Relaxed structures from a DFT study of one Au atom on free-standing monolayer 1H-MoTe2 with O in place of one Te of the upper face

They can include metastable forms and reference structures, such as a clean host or a free molecule. Learned potentials proposed many of the starting structures, and made any amorphous part.

A slab (AuMo21OTe41, net moment 1 μB), relaxed in r2SCAN+rVV10:
64
Lattice="15.928 3.0653 0 -10.6187 12.2614 0 0 0 18" pbc="T T F"
Te -0.001 -0.001 6.125
Te -1.777 3.043 6.471
Te 1.774 3.035 6.468
Te 5.326 3.077 6.486
Te 8.865 3.069 6.511
Te 12.412 3.087 6.47
Te -3.546 6.129 6.52
Te -0.003 6.133 6.486
Te 3.53 6.113 6.51
Te 7.082 6.135 6.516
Te 10.613 6.138 6.496
Te -5.325 9.201 6.506
Te -1.778 9.199 6.52
Te 1.773 9.2 6.511
Te 5.299 9.175 6.486
Te 8.847 9.199 6.508
Te -7.095 12.278 6.487
Te -3.537 12.262 6.503
Te 0.001 12.263 6.481
Te 3.563 12.268 6.466
Te 7.05 12.265 6.491
Mo 1.575 0.915 8.173
Mo 14.35 3.981 8.171
Mo 5.295 13.503 8.173
Mo 5.309 1.051 8.272
Mo 3.536 4.045 8.287
Mo 0.002 4.065 8.255
Mo 7.086 4.087 8.304
Mo 10.653 4.105 8.289
Mo -1.762 7.14 8.303
Mo 1.76 7.142 8.299
Mo 5.296 7.145 8.304
Mo 12.387 7.122 8.291
Mo -5.323 7.168 8.312
Mo 8.857 7.158 8.309
Mo -7.115 10.237 8.288
Mo -3.565 10.222 8.308
Mo 0.005 10.237 8.298
Mo 3.567 10.235 8.286
Mo 7.047 10.204 8.275
Mo -1.754 13.28 8.297
Mo 1.79 13.294 8.253
O 15.923 3.067 9.122
Te -1.716 2.946 10.031
Te 1.714 2.941 10.033
Te 12.527 3.082 10.029
Te -7.223 12.295 10.045
Te 3.611 12.365 10.034
Te 6.971 12.372 10.043
Te 5.307 3.061 10.095
Te 8.886 3.068 10.087
Te -3.537 6.109 10.09
Te 0.001 6.088 10.087
Te 3.52 6.093 10.089
Te 7.078 6.132 10.099
Te 10.634 6.126 10.104
Te -5.35 9.218 10.105
Te -1.771 9.2 10.089
Te 1.786 9.212 10.082
Te 5.297 9.198 10.098
Te 8.824 9.219 10.097
Te -3.555 12.277 10.088
Te 0.038 12.286 10.085
Au -9.08 11.367 11.875

A slab (AuMo21OTe41, net moment 1 μB), relaxed in r2SCAN+rVV10:
64
Lattice="15.928 3.0653 0 -10.6187 12.2614 0 0 0 18" pbc="T T F"
Te 5.308 15.311 6.333
Te 1.779 3.044 6.645
Te -1.781 3.05 6.644
Te 5.323 3.069 6.684
Te 8.863 3.072 6.704
Te 12.408 3.087 6.664
Te -3.547 6.132 6.699
Te 0.001 6.137 6.664
Te 3.538 6.119 6.698
Te 7.081 6.13 6.711
Te 10.608 6.14 6.685
Te -5.315 9.201 6.68
Te -1.766 9.205 6.701
Te 1.78 9.203 6.699
Te 5.308 9.178 6.688
Te 8.835 9.206 6.707
Te -7.097 12.278 6.661
Te -3.548 12.269 6.699
Te 0.001 12.272 6.679
Te 3.572 12.275 6.708
Te 7.038 12.274 6.712
Mo 1.588 0.932 8.353
Mo 14.341 4.005 8.353
Mo 0 4.067 8.431
Mo 5.304 13.521 8.417
Mo 5.279 1.039 8.477
Mo 3.537 4.051 8.472
Mo 7.085 4.081 8.5
Mo 10.652 4.108 8.481
Mo -1.759 7.142 8.481
Mo 1.76 7.142 8.483
Mo 5.302 7.145 8.501
Mo 12.389 7.127 8.472
Mo -5.318 7.17 8.494
Mo 8.854 7.159 8.501
Mo -7.088 10.24 8.464
Mo -3.554 10.221 8.487
Mo 0.012 10.24 8.489
Mo 3.568 10.21 8.484
Mo 7.044 10.213 8.49
Mo -1.763 13.285 8.49
Mo 1.775 13.308 8.464
O 0 0.061 9.31
Te -1.715 2.96 10.215
Te 1.713 2.95 10.214
Te 12.535 3.101 10.228
Te -7.22 12.294 10.227
Te 5.297 3.057 10.289
Te 8.886 3.07 10.283
Te -3.532 6.113 10.27
Te -0.001 6.086 10.266
Te 3.518 6.094 10.277
Te 7.081 6.127 10.295
Te 10.638 6.133 10.291
Te -5.328 9.219 10.284
Te -1.766 9.197 10.272
Te 1.779 9.2 10.278
Te 5.301 9.187 10.306
Te 8.836 9.218 10.291
Te -3.565 12.272 10.275
Te 0.016 12.286 10.284
Te 3.545 12.334 10.269
Te 7.063 12.341 10.269
Au 5.298 13.959 11.667

A slab (AuMo21OTe41, net moment 1 μB), relaxed in r2SCAN+rVV10:
64
Lattice="15.928 3.0653 0 -10.6187 12.2614 0 0 0 18" pbc="T T F"
Te 0.012 0.003 6.03
Te -1.78 3.039 6.352
Te 1.778 3.032 6.385
Te 5.32 3.069 6.411
Te 8.869 3.066 6.398
Te 12.418 3.086 6.363
Te -3.54 6.124 6.392
Te 0.001 6.14 6.369
Te 3.531 6.106 6.419
Te 7.076 6.137 6.405
Te 10.605 6.137 6.38
Te -5.307 9.191 6.366
Te -1.775 9.205 6.406
Te 1.773 9.197 6.409
Te 5.297 9.174 6.393
Te 8.836 9.207 6.397
Te -7.101 12.28 6.385
Te -3.557 12.272 6.415
Te -0.006 12.266 6.383
Te 3.564 12.269 6.367
Te 7.041 12.262 6.358
Mo 1.581 0.908 8.094
Mo 14.351 3.983 8.067
Mo -0.019 4.078 8.133
Mo -7.101 10.201 8.134
Mo 1.789 13.298 8.149
Mo 5.306 13.5 8.07
Mo 5.278 1.037 8.207
Mo 3.535 4.047 8.209
Mo 7.11 4.096 8.189
Mo 10.656 4.104 8.176
Mo -1.764 7.142 8.183
Mo 1.759 7.139 8.199
Mo 5.296 7.143 8.21
Mo 12.383 7.122 8.169
Mo -5.313 7.162 8.183
Mo 8.85 7.164 8.194
Mo -3.565 10.22 8.194
Mo 0.004 10.235 8.193
Mo 3.562 10.232 8.185
Mo 7.041 10.229 8.178
Mo -1.764 13.285 8.199
O 5.3 15.322 9.023
Te 1.698 2.948 9.939
Te -1.73 2.956 9.916
Te 12.525 3.086 9.922
Te -7.209 12.255 9.938
Te 3.613 12.364 9.926
Te 6.995 12.355 9.92
Te 5.313 3.061 10.01
Te 8.896 3.074 9.985
Te -3.538 6.107 9.967
Te -0.011 6.092 9.977
Te 3.517 6.1 10.002
Te 7.088 6.137 9.996
Te 10.631 6.132 9.985
Te -5.349 9.204 9.975
Te -1.776 9.195 9.977
Te 1.781 9.211 9.981
Te 5.301 9.205 9.997
Te 8.83 9.228 9.977
Te -3.56 12.264 9.994
Te 0.035 12.286 9.98
Au 3.582 2.059 11.97

A slab (AuMo21OTe41, net moment 1 μB), relaxed in r2SCAN+rVV10:
64
Lattice="15.928 3.0653 0 -10.6187 12.2614 0 0 0 18" pbc="T T F"
Te 15.922 3.064 6.125
Te -1.782 3.039 6.466
Te 1.771 3.032 6.47
Te 5.312 3.063 6.495
Te 8.847 3.063 6.507
Te 12.4 3.086 6.491
Te -3.544 6.124 6.511
Te -0.006 6.126 6.481
Te 3.529 6.112 6.511
Te 7.075 6.123 6.516
Te 10.599 6.148 6.485
Te -5.312 9.196 6.485
Te -1.769 9.2 6.52
Te 1.763 9.191 6.503
Te 5.305 9.173 6.484
Te 8.831 9.211 6.509
Te -7.101 12.277 6.471
Te -3.544 12.266 6.52
Te 0.007 12.27 6.505
Te 3.556 12.264 6.488
Te 7.044 12.27 6.468
Mo 1.577 0.906 8.171
Mo 14.35 3.987 8.173
Mo 5.308 13.502 8.173
Mo 5.277 1.036 8.29
Mo 3.532 4.045 8.289
Mo -0.007 4.061 8.253
Mo 7.074 4.074 8.308
Mo 10.616 4.121 8.275
Mo -1.762 7.136 8.298
Mo 1.752 7.137 8.297
Mo 5.3 7.144 8.303
Mo 12.383 7.117 8.285
Mo -5.321 7.164 8.298
Mo 8.844 7.165 8.303
Mo -7.105 10.225 8.255
Mo -3.561 10.215 8.303
Mo 0.01 10.236 8.308
Mo 3.559 10.2 8.271
Mo 7.037 10.239 8.286
Mo -1.755 13.285 8.311
Mo 1.797 13.302 8.288
O -0.002 0.001 9.123
Te -1.722 2.949 10.033
Te 1.709 2.935 10.028
Te 12.531 3.102 10.043
Te -7.215 12.272 10.031
Te 3.634 12.366 10.044
Te 6.993 12.369 10.032
Te 5.291 3.052 10.104
Te 8.875 3.073 10.096
Te -3.541 6.107 10.081
Te -0.004 6.083 10.085
Te 3.517 6.094 10.086
Te 7.075 6.128 10.098
Te 10.62 6.138 10.097
Te -5.353 9.214 10.086
Te -1.773 9.193 10.089
Te 1.785 9.199 10.087
Te 5.301 9.198 10.095
Te 8.819 9.23 10.088
Te -3.566 12.268 10.089
Te 0.033 12.283 10.105
Au 3.76 14.433 11.875

A slab (AuMo21OTe41, net moment 1 μB), relaxed in r2SCAN+rVV10:
64
Lattice="15.928 3.0653 0 -10.6187 12.2614 0 0 0 18" pbc="T T F"
Au -8.681 11.15 6.133
Te 15.892 3.084 7.824
Te -1.79 3.039 8.226
Te 1.775 3.043 8.196
Te 5.331 3.075 8.249
Te 12.405 3.101 8.231
Te -0.002 6.13 8.226
Te -5.308 9.191 8.212
Te 5.305 9.171 8.245
Te 7.048 12.246 8.206
Te -7.078 12.289 8.204
Te -0.001 12.27 8.23
Te 3.554 12.267 8.194
Te 8.86 3.075 8.276
Te -3.547 6.122 8.258
Te 3.537 6.113 8.262
Te 7.08 6.132 8.283
Te 10.604 6.138 8.258
Te -1.772 9.197 8.255
Te 1.775 9.198 8.252
Te 8.837 9.192 8.266
Te -3.535 12.274 8.257
Mo 1.574 0.911 9.879
Mo 14.336 3.99 9.945
Mo 5.299 13.506 9.88
Mo 5.308 1.05 10.049
Mo 3.534 4.04 10.033
Mo 0.001 4.06 9.994
Mo -1.763 7.138 10.04
Mo 1.759 7.14 10.042
Mo 12.38 7.129 10.045
Mo -5.322 7.171 10.043
Mo -7.101 10.228 9.972
Mo -3.565 10.22 10.036
Mo 0.006 10.236 10.039
Mo 3.568 10.237 10.027
Mo 1.795 13.299 9.997
Mo 7.081 4.085 10.072
Mo 10.646 4.109 10.054
Mo 5.294 7.147 10.067
Mo 8.853 7.16 10.073
Mo 7.044 10.208 10.052
Mo -1.752 13.281 10.055
O 15.924 3.067 10.841
Te -7.214 12.276 11.748
Te 6.992 12.375 11.748
Te 1.711 2.924 11.76
Te -1.722 2.961 11.787
Te 12.517 3.079 11.791
Te -3.541 6.122 11.832
Te -0.002 6.085 11.825
Te 3.511 6.088 11.838
Te -5.359 9.227 11.82
Te -1.774 9.199 11.823
Te 1.785 9.212 11.823
Te -3.552 12.263 11.84
Te 0.046 12.282 11.83
Te 3.627 12.372 11.76
Te 5.296 3.058 11.862
Te 8.882 3.064 11.853
Te 7.074 6.135 11.866
Te 10.633 6.133 11.867
Te 5.291 9.206 11.858
Te 8.832 9.229 11.853

A slab (AuMo21OTe41, net moment 1 μB), relaxed in r2SCAN+rVV10:
64
Lattice="15.928 3.0653 0 -10.6187 12.2614 0 0 0 18" pbc="T T F"
Au 3.38 14.207 6.134
Te 0.033 0.022 7.824
Te 1.792 3.034 8.232
Te -1.774 3.051 8.195
Te 12.39 3.1 8.206
Te 0.007 6.128 8.23
Te 10.599 6.147 8.245
Te -5.31 9.199 8.225
Te 5.306 9.174 8.249
Te 3.562 12.248 8.204
Te -7.093 12.293 8.226
Te -0.006 12.263 8.212
Te 7.056 12.269 8.197
Te 5.322 3.075 8.257
Te 8.851 3.078 8.266
Te -3.541 6.125 8.252
Te 3.541 6.117 8.276
Te 7.078 6.131 8.283
Te -1.768 9.198 8.255
Te 1.777 9.187 8.257
Te 8.834 9.207 8.261
Te -3.545 12.273 8.258
Mo 1.595 0.917 9.946
Mo 14.355 3.984 9.88
Mo 5.31 13.509 9.88
Mo 5.291 1.041 10.045
Mo 0 4.059 9.997
Mo -1.758 7.138 10.039
Mo 12.39 7.119 10.027
Mo -5.315 7.168 10.042
Mo -7.103 10.232 9.994
Mo -3.557 10.219 10.04
Mo 0.013 10.239 10.037
Mo 3.564 10.206 10.049
Mo 7.04 10.246 10.033
Mo -1.749 13.285 10.043
Mo 1.788 13.298 9.973
Mo 3.544 4.054 10.054
Mo 7.083 4.081 10.073
Mo 10.627 4.122 10.052
Mo 1.758 7.139 10.055
Mo 5.306 7.153 10.072
Mo 8.851 7.168 10.066
O 0.002 0.003 10.841
Te 12.53 3.085 11.748
Te 3.618 12.372 11.748
Te -1.719 2.935 11.76
Te 1.717 2.948 11.791
Te -3.534 6.11 11.823
Te -0.006 6.081 11.83
Te -5.348 9.22 11.825
Te -1.767 9.199 11.823
Te 1.777 9.207 11.84
Te 8.826 9.242 11.837
Te -7.195 12.272 11.787
Te -3.548 12.267 11.832
Te 0.05 12.29 11.82
Te 6.986 12.383 11.76
Te 5.303 3.053 11.866
Te 8.884 3.063 11.852
Te 3.521 6.103 11.853
Te 7.084 6.134 11.865
Te 10.635 6.142 11.858
Te 5.309 9.212 11.862

A slab (AuMo21OTe41, net moment 1 μB), relaxed in r2SCAN+rVV10:
64
Lattice="15.928 3.0653 0 -10.6187 12.2614 0 0 0 18" pbc="T T F"
Te 5.158 15.264 6.832
Te 12.15 2.947 7.025
Te -1.75 2.974 7.235
Te 1.775 3.258 7.175
Te -3.512 6.1 7.247
Te 10.591 6.119 7.245
Te 0.012 6.263 7.16
Te -0.005 12.173 7.219
Te 3.533 12.226 7.214
Te 8.791 3.035 7.29
Te 7.077 6.129 7.306
Te 3.59 6.165 7.282
Te -5.241 9.153 7.306
Te -1.75 9.173 7.289
Te 1.83 9.186 7.275
Te 5.367 9.221 7.293
Te 8.848 9.224 7.321
Te -6.881 12.144 7.349
Te -3.443 12.2 7.259
Te 5.324 3.002 7.386
Te 7.083 12.377 7.372
Mo 0.256 1.725 8.807
Mo 13.894 3.724 8.842
Mo 10.638 4.044 9.016
Mo 0.042 4.354 8.986
Mo 12.382 7.111 9.014
Mo 1.732 13.264 8.981
Mo 5.137 13.486 8.979
Mo 7.087 4.097 9.115
Mo 3.545 4.19 9.112
Mo -5.232 7.107 9.087
Mo -1.735 7.113 9.065
Mo 1.785 7.143 9.072
Mo 8.86 7.142 9.082
Mo 5.324 7.189 9.107
Mo -3.472 10.2 9.112
Mo 0.05 10.179 9.063
Mo 3.584 10.228 9.067
Mo 7.07 10.273 9.109
Mo -1.696 13.213 9.066
Mo -6.932 10.139 9.174
Mo -5.044 13.155 9.177
Au 2.866 1.362 9.379
O 15.58 3.051 9.833
Te -1.693 2.849 10.618
Te 8.887 3.038 10.845
Te 10.655 6.086 10.831
Te 3.535 12.338 10.826
Te 6.971 12.448 10.825
Te 12.352 2.975 10.868
Te 1.658 3.109 10.89
Te 5.344 3.056 10.902
Te -3.479 6.031 10.861
Te 7.101 6.148 10.901
Te 0.014 6.184 10.929
Te 3.559 6.177 10.92
Te -5.177 9.076 10.937
Te -1.702 9.147 10.872
Te 1.827 9.197 10.865
Te 5.335 9.245 10.904
Te 8.862 9.212 10.87
Te 0.075 12.217 10.853
Te -3.321 12.194 10.973
Te -6.665 11.985 11.168

A slab (AuMo21OTe41, net moment 1 μB), relaxed in r2SCAN+rVV10:
64
Lattice="15.928 3.0653 0 -10.6187 12.2614 0 0 0 18" pbc="T T F"
Te 15.441 3 6.821
Te -6.476 12.173 6.88
Te -5.121 9.051 7.196
Te 3.406 12.156 7.218
Te 7.027 12.174 7.225
Te 12.181 3.013 7.263
Te -3.364 12.241 7.339
Te 5.328 3.141 7.373
Te 8.819 3.077 7.427
Te -3.473 6.057 7.426
Te 3.545 6.133 7.437
Te 7.116 6.15 7.435
Te 10.664 6.136 7.424
Te 0.036 6.18 7.353
Te -1.706 9.159 7.383
Te 1.788 9.174 7.399
Te 5.319 9.167 7.358
Te 8.904 9.168 7.384
Te -0.025 12.214 7.355
Te 1.79 3.018 7.514
Te -1.684 3.053 7.46
Au -8.814 11.784 7.959
Mo -6.832 10.126 8.911
Mo 5.038 13.371 8.924
Mo 14.041 3.842 9.013
Mo 5.448 1.059 9.055
Mo -3.522 10.18 9.123
Mo 7.091 10.207 9.12
Mo 1.75 13.245 9.11
Mo -3.479 4.026 9.223
Mo 3.59 4.105 9.245
Mo 7.074 4.103 9.225
Mo 10.617 4.082 9.197
Mo 0.11 4.276 9.226
Mo -1.718 7.141 9.201
Mo -5.26 7.162 9.165
Mo 1.763 7.168 9.22
Mo 5.326 7.183 9.209
Mo 8.902 7.161 9.221
Mo 0.026 10.219 9.189
Mo 3.571 10.253 9.152
Mo -1.717 13.27 9.205
Mo 0.717 1.492 9.466
O 4.956 15.166 9.96
Te -7.351 12.409 10.428
Te 7.04 12.464 10.664
Te -1.572 2.838 10.889
Te -5.32 9.234 10.931
Te -3.551 12.235 10.934
Te 3.572 12.331 10.922
Te 5.328 3.005 10.99
Te 12.404 2.997 10.966
Te 8.86 3.062 11.006
Te -3.503 6.102 10.984
Te 10.672 6.114 11.023
Te 3.572 6.179 11.016
Te 7.103 6.159 11.011
Te -1.77 9.209 10.965
Te 1.821 9.239 10.981
Te 5.355 9.269 10.967
Te 8.862 9.26 10.964
Te 0.04 12.253 10.987
Te 0.013 6.218 11.077
Te 1.806 3.245 11.179

A slab (AuMo21OTe41, net moment 1 μB), relaxed in r2SCAN+rVV10:
64
Lattice="15.928 3.0653 0 -10.6187 12.2614 0 0 0 18" pbc="T T F"
Te 0.211 0.135 5.695
Au 5.264 15.306 8.256
Te -1.75 2.982 8.704
Te 1.728 2.96 8.711
Te 5.307 3.056 8.704
Te 8.878 3.071 8.716
Te 12.497 3.091 8.71
Te -3.543 6.112 8.723
Te -0.002 6.101 8.709
Te 3.525 6.098 8.715
Te 7.076 6.13 8.718
Te 10.621 6.138 8.71
Te -5.34 9.203 8.711
Te -1.775 9.195 8.718
Te 1.781 9.207 8.718
Te 5.302 9.195 8.709
Te 8.825 9.218 8.721
Te -7.181 12.27 8.706
Te -3.561 12.266 8.717
Te 0.02 12.279 8.708
Te 3.604 12.341 8.705
Te 7.006 12.326 8.71
Mo 1.508 0.86 10.442
Mo 14.408 3.958 10.45
Mo 5.305 13.567 10.449
Mo 5.257 1.024 10.499
Mo -0.011 4.029 10.493
Mo 3.519 4.033 10.498
Mo 7.086 4.079 10.508
Mo 10.671 4.101 10.5
Mo -1.768 7.136 10.507
Mo 1.766 7.139 10.504
Mo 5.293 7.141 10.51
Mo 12.402 7.112 10.509
Mo -5.324 7.156 10.511
Mo 8.844 7.163 10.513
Mo -7.136 10.238 10.494
Mo -3.562 10.219 10.505
Mo 0.007 10.232 10.503
Mo 3.565 10.256 10.499
Mo 7.04 10.251 10.508
Mo -1.764 13.288 10.504
Mo 1.816 13.313 10.491
O 5.302 15.323 11.475
Te -1.728 2.94 12.283
Te 1.716 2.917 12.261
Te 5.299 3.051 12.298
Te 8.887 3.071 12.294
Te 12.532 3.094 12.272
Te -3.537 6.11 12.297
Te -0.001 6.091 12.292
Te 3.519 6.088 12.296
Te 7.073 6.126 12.303
Te 10.627 6.129 12.305
Te -5.349 9.214 12.294
Te -1.773 9.198 12.292
Te 1.785 9.212 12.286
Te 5.294 9.202 12.302
Te 8.821 9.224 12.303
Te -7.225 12.283 12.267
Te -3.568 12.269 12.289
Te 0.031 12.284 12.29
Te 3.623 12.368 12.275
Te 6.977 12.366 12.276

A slab (AuMo21OTe41, net moment 1 μB), relaxed in r2SCAN+rVV10:
64
Lattice="15.928 3.0653 0 -10.6187 12.2614 0 0 0 18" pbc="T T F"
Te -10.61 12.258 6.037
Te -1.778 3.047 6.378
Te 1.778 3.034 6.378
Te 5.316 3.064 6.405
Te 12.408 3.088 6.42
Te -3.549 6.114 6.43
Te 0.001 6.134 6.389
Te 3.541 6.117 6.422
Te 7.077 6.139 6.436
Te 10.604 6.127 6.429
Te -5.311 9.192 6.407
Te -1.781 9.19 6.42
Te 1.782 9.199 6.417
Te 5.302 9.193 6.418
Te 8.835 9.201 6.441
Te -7.087 12.275 6.387
Te -3.535 12.269 6.442
Te -0.004 12.267 6.422
Te 3.552 12.279 6.402
Te 7.043 12.271 6.399
Te 8.859 3.066 6.454
Mo 1.592 0.909 8.082
Mo 14.378 3.997 8.079
Mo 5.299 13.507 8.098
Mo 5.288 1.037 8.21
Mo 3.537 4.048 8.198
Mo 0.002 4.069 8.16
Mo 7.06 4.092 8.216
Mo 10.64 4.105 8.238
Mo -1.763 7.133 8.207
Mo 1.766 7.14 8.205
Mo 12.385 7.114 8.211
Mo -5.317 7.161 8.222
Mo 5.297 7.158 8.225
Mo 8.851 7.155 8.239
Mo -7.101 10.228 8.176
Mo -3.556 10.216 8.221
Mo 0.003 10.207 8.197
Mo 3.561 10.24 8.211
Mo 7.042 10.236 8.215
Mo -1.755 13.282 8.25
Mo 1.784 13.294 8.203
O 0.01 0.011 9.036
Te 1.716 2.942 9.936
Te -1.707 2.96 9.945
Te -7.206 12.277 9.947
Te 5.29 3.058 10.019
Te 8.868 3.073 10.036
Te 12.527 3.093 9.963
Te -3.533 6.108 10.002
Te 0.004 6.089 9.991
Te 3.519 6.096 10.001
Te 7.066 6.134 10.024
Te 10.633 6.135 10.041
Te -5.348 9.214 10.006
Te -1.77 9.184 10
Te 1.781 9.2 9.996
Te 5.297 9.21 10.024
Te 8.826 9.227 10.017
Te -3.567 12.262 10.019
Te 0.034 12.259 10.024
Te 3.617 12.364 9.968
Te 6.994 12.373 9.951
Au 10.811 2.144 11.963

A slab (AuMo21OTe41, net moment 1 μB), relaxed in r2SCAN+rVV10:
64
Lattice="15.928 3.0653 0 -10.6187 12.2614 0 0 0 18" pbc="T T F"
Te -10.411 12.153 6.815
Te -6.838 12.142 6.971
Te -1.858 3.178 7.131
Te -0.006 6.268 7.094
Te 7.135 12.198 7.137
Te 1.672 3 7.17
Te 5.248 3.058 7.166
Te 3.489 6.147 7.219
Te -3.549 6.151 7.194
Te -5.254 9.133 7.168
Te -1.758 9.218 7.231
Te 5.274 9.227 7.239
Te 8.829 9.173 7.243
Te -3.484 12.257 7.235
Te 8.766 3.05 7.263
Te 7.021 6.126 7.256
Te 10.552 6.101 7.279
Te 1.775 9.271 7.275
Te -0.01 12.301 7.27
Te 3.522 12.398 7.384
Te 12.34 3.155 7.597
Mo 2.054 0.714 8.773
Mo -0.297 1.701 8.765
Mo -0.116 4.35 8.929
Mo -7.022 10.193 8.927
Mo 5.584 13.408 8.949
Mo 6.947 4.039 9.024
Mo 3.477 4.052 8.959
Mo -1.757 7.146 9.003
Mo -5.3 7.152 9.012
Mo 1.709 7.16 9.016
Mo 5.248 7.172 9.029
Mo 8.795 7.154 9.05
Mo 12.306 7.229 9.019
Mo -3.561 10.197 9.007
Mo 7.065 10.244 9.021
Mo -5.345 13.261 8.956
Mo 10.381 4.1 9.139
Mo -0.041 10.253 9.063
Mo 3.567 10.257 9.066
Mo -1.786 13.272 9.087
Mo 1.562 13.208 9.232
Au 3.535 14.949 9.794
O -10.114 12.239 9.869
Te 1.599 2.885 10.575
Te -1.816 2.926 10.669
Te 5.166 3.018 10.791
Te 3.468 6.081 10.784
Te 7 6.114 10.814
Te -3.536 6.151 10.831
Te -5.319 9.179 10.797
Te -1.811 9.174 10.817
Te 1.767 9.217 10.823
Te 5.312 9.207 10.844
Te 8.829 9.214 10.816
Te -7.046 12.183 10.796
Te -3.611 12.239 10.801
Te 7.153 12.312 10.816
Te 8.633 3.045 10.907
Te -0.028 6.171 10.874
Te 10.568 6.187 10.859
Te 3.664 12.329 10.862
Te -0.149 12.174 10.985
Te 11.9 3.013 11.185

A slab (AuMo21OTe41, net moment 1 μB), relaxed in r2SCAN+rVV10:
64
Lattice="15.928 3.0653 0 -10.6187 12.2614 0 0 0 18" pbc="T T F"
Te -10.129 12.187 6.802
Te 11.769 3.002 6.911
Te 7.22 12.135 7.208
Te -6.891 12.205 7.249
Te -0.173 12.159 7.208
Te 3.597 12.179 7.217
Te -5.25 9.128 7.349
Te 5.209 3.081 7.436
Te 8.628 3.062 7.386
Te -3.514 6.102 7.436
Te -0.017 6.193 7.369
Te 10.579 6.187 7.393
Te 5.3 9.147 7.378
Te -1.787 9.172 7.406
Te 1.745 9.19 7.382
Te 8.843 9.152 7.408
Te -3.571 12.242 7.386
Te -1.784 3.009 7.512
Te 1.673 3.072 7.471
Te 3.49 6.097 7.471
Te 7.019 6.113 7.456
Au 3.506 14.85 7.949
Mo 1.539 13.215 8.925
Mo 5.588 13.37 8.91
Mo 1.87 0.781 9
Mo 10.463 4.123 9.091
Mo -7.053 10.172 9.089
Mo 3.546 10.228 9.129
Mo -1.788 13.248 9.148
Mo -0.122 4.281 9.242
Mo -5.313 7.138 9.193
Mo 8.809 7.138 9.228
Mo 12.343 7.148 9.249
Mo -1.748 7.161 9.229
Mo 1.716 7.181 9.219
Mo 5.27 7.163 9.238
Mo -3.559 10.209 9.184
Mo 7.058 10.239 9.155
Mo -0.013 10.265 9.162
Mo -5.334 13.274 9.191
Mo 3.457 4.034 9.251
Mo 6.959 4.069 9.257
Mo -0.752 1.491 9.478
O -10.283 12.108 9.944
Te 12.655 3.222 10.463
Te 3.599 12.486 10.669
Te 1.548 2.827 10.896
Te -7.112 12.178 10.95
Te 0.03 12.325 10.946
Te 7.058 12.327 10.909
Te 8.828 3.041 10.961
Te 3.472 6.114 11.018
Te 7.026 6.133 11.041
Te 10.577 6.078 11.002
Te -3.564 6.16 11.013
Te -5.338 9.192 10.96
Te -1.765 9.241 10.983
Te 8.805 9.214 10.981
Te 1.783 9.287 10.965
Te 5.273 9.265 10.978
Te -3.55 12.259 10.975
Te 5.212 3.017 11.056
Te -0.003 6.232 11.093
Te -1.815 3.245 11.198

A slab (AuMo21OTe41, net moment 1 μB), relaxed in r2SCAN+rVV10:
64
Lattice="15.928 3.0653 0 -10.6187 12.2614 0 0 0 18" pbc="T T F"
Te 0.703 0.683 6.503
Au 4.15 14.463 7.041
Te -1.803 3.039 7.734
Te 12.264 3.112 7.732
Te 3.435 12.032 7.721
Te -6.968 12.285 7.729
Te 1.866 3.237 7.768
Te -3.559 6.117 7.837
Te -0.02 6.152 7.805
Te 10.564 6.153 7.847
Te -5.306 9.173 7.794
Te -1.785 9.187 7.848
Te -0.041 12.237 7.807
Te -3.526 12.267 7.84
Te 6.999 12.253 7.767
Te 5.35 3.102 7.858
Te 8.819 3.073 7.869
Te 3.558 6.149 7.89
Te 7.068 6.134 7.912
Te 1.738 9.128 7.871
Te 5.302 9.143 7.88
Te 8.815 9.2 7.86
Mo 1.656 0.99 9.283
Mo 14.308 3.952 9.377
Mo -0.021 4.067 9.532
Mo -7.118 10.232 9.514
Mo 1.773 13.274 9.531
Mo 5.214 13.384 9.466
Mo 5.324 1.052 9.622
Mo 10.595 4.111 9.642
Mo -1.779 7.129 9.631
Mo 12.375 7.113 9.606
Mo -5.33 7.159 9.632
Mo -3.569 10.218 9.625
Mo -0.008 10.21 9.643
Mo 7.038 10.243 9.636
Mo -1.764 13.279 9.647
Mo 3.587 4.095 9.667
Mo 7.087 4.083 9.697
Mo 1.737 7.104 9.67
Mo 5.299 7.147 9.712
Mo 8.837 7.176 9.682
Mo 3.518 10.149 9.668
O 5.324 15.304 10.069
Te -1.71 2.877 11.275
Te 1.705 2.896 11.27
Te 12.544 3.083 11.272
Te -7.258 12.297 11.251
Te 3.578 12.318 11.339
Te 6.972 12.412 11.333
Te -0.042 6.037 11.421
Te -3.553 6.095 11.414
Te 10.635 6.138 11.449
Te -5.392 9.237 11.385
Te -1.8 9.183 11.421
Te 8.82 9.253 11.449
Te -3.562 12.256 11.431
Te 0.053 12.284 11.399
Te 5.312 3.038 11.483
Te 8.884 3.051 11.47
Te 3.51 6.099 11.493
Te 7.089 6.133 11.497
Te 1.738 9.164 11.461
Te 5.309 9.217 11.48
